Relaxed structures: Fm-3m NaCl(110) on Pnma GeSe(001)

2 cells of NaCl(110) on 1 of GeSe(001), with [1-10] along [010]; the film is strained by −1.8% and −3.6% in the plane and +2.6% along its normal. The learned potential PET-MAD placed the film on the substrate, for up to three pairs of terminations. DFT then relaxed up to 6 Å on each side of the interface, with the rest of the substrate held and the rest of the film rigid, and the same atoms of each slab alone.

The interface (20 Cl, 20 Ge, 20 Na and 20 Se atoms), relaxed in r2SCAN+rVV10:
80
Lattice="3.7854 0 0 0 10.9043 0 0 0 57.6" pbc="T T F"
Ge 2.84 0.512 7.205
Se 2.836 9.196 8.485
Se 0.948 1.534 8.565
Ge 0.944 4.102 9.03
Ge 0.943 9.579 10.165
Se 2.836 3.809 10.699
Se 0.947 7.088 10.78
Ge 2.839 1.29 11.351
Ge 2.841 6.818 12.475
Se 0.946 1.612 13.037
Se 2.839 9.292 13.14
Ge 0.946 4.108 13.62
Ge 0.946 9.56 14.842
Se 2.839 3.84 15.322
Se 0.946 7.064 15.425
Ge 2.839 1.344 15.905
Ge 2.839 6.796 17.128
Se 0.946 1.612 17.608
Se 2.839 9.292 17.711
Ge 0.946 4.108 18.191
Ge 0.946 9.56 19.413
Se 2.839 3.84 19.893
Se 0.946 7.064 19.997
Ge 2.839 1.344 20.476
Ge 2.839 6.796 21.699
Se 0.946 1.612 22.179
Se 2.839 9.292 22.282
Ge 0.946 4.108 22.762
Ge 0.946 9.56 23.985
Se 2.839 3.84 24.464
Se 0.949 7.065 24.535
Ge 2.841 1.36 25.135
Ge 2.842 6.75 26.225
Se 2.842 9.293 26.822
Se 0.949 1.629 26.858
Ge 0.95 4.12 27.412
Ge 0.95 9.545 28.525
Se 0.952 6.963 28.859
Se 2.844 3.74 29.137
Ge 2.845 5.989 30.271
Cl 0.967 9.871 32.204
Na 0.961 1.663 32.276
Cl 0.957 4.373 32.301
Na 0.96 7.202 32.438
Cl 2.854 1.685 34.24
Na 2.859 9.873 34.183
Na 2.853 4.407 34.256
Cl 2.854 7.138 34.336
Na 0.962 1.678 36.275
Cl 0.962 4.406 36.292
Na 0.962 7.143 36.319
Cl 0.964 9.867 36.269
Cl 2.855 1.684 38.3
Na 2.855 4.41 38.3
Cl 2.855 7.136 38.3
Na 2.855 9.862 38.3
Na 0.963 1.684 40.313
Cl 0.963 4.41 40.313
Na 0.963 7.136 40.313
Cl 0.963 9.862 40.313
Cl 2.855 1.684 42.327
Na 2.855 4.41 42.327
Cl 2.855 7.136 42.327
Na 2.855 9.862 42.327
Na 0.963 1.684 44.34
Cl 0.963 4.41 44.34
Na 0.963 7.136 44.34
Cl 0.963 9.862 44.34
Na 2.851 4.41 46.321
Na 2.851 9.862 46.321
Cl 2.857 1.683 46.374
Cl 2.857 7.135 46.374
Cl 0.96 4.409 48.333
Cl 0.96 9.861 48.333
Na 0.969 1.684 48.431
Na 0.969 7.136 48.431
Na 2.849 4.41 50.211
Na 2.849 9.862 50.211
Cl 2.86 1.682 50.42
Cl 2.86 7.134 50.42

The strained slab of Fm-3m NaCl(110) alone (20 Cl and 20 Na atoms), relaxed in r2SCAN+rVV10:
40
Lattice="3.7854 0 0 0 10.9043 0 0 0 32" pbc="T T F"
Cl 0.974 4.405 6.902
Cl 0.967 9.857 6.901
Na 0.958 1.682 7.103
Na 0.963 7.134 7.102
Na 2.869 4.407 8.883
Na 2.858 9.859 8.88
Cl 2.854 1.68 8.986
Cl 2.859 7.132 8.986
Cl 0.969 4.406 10.948
Cl 0.966 9.859 10.948
Na 0.963 1.682 10.998
Na 0.967 7.133 10.998
Cl 2.859 1.682 12.979
Na 2.859 4.409 12.979
Cl 2.859 7.135 12.979
Na 2.859 9.861 12.979
Na 0.966 1.682 14.992
Cl 0.966 4.409 14.992
Na 0.966 7.135 14.992
Cl 0.966 9.861 14.992
Cl 2.859 1.682 17.006
Na 2.859 4.409 17.006
Cl 2.859 7.135 17.006
Na 2.859 9.861 17.006
Na 0.966 1.682 19.019
Cl 0.966 4.409 19.019
Na 0.966 7.135 19.019
Cl 0.966 9.861 19.019
Na 2.855 4.408 21
Na 2.855 9.86 21
Cl 2.861 1.681 21.053
Cl 2.861 7.133 21.053
Cl 0.964 4.407 23.012
Cl 0.964 9.859 23.012
Na 0.973 1.682 23.109
Na 0.973 7.135 23.109
Na 2.853 4.408 24.89
Na 2.853 9.86 24.89
Cl 2.864 1.68 25.099
Cl 2.864 7.132 25.099
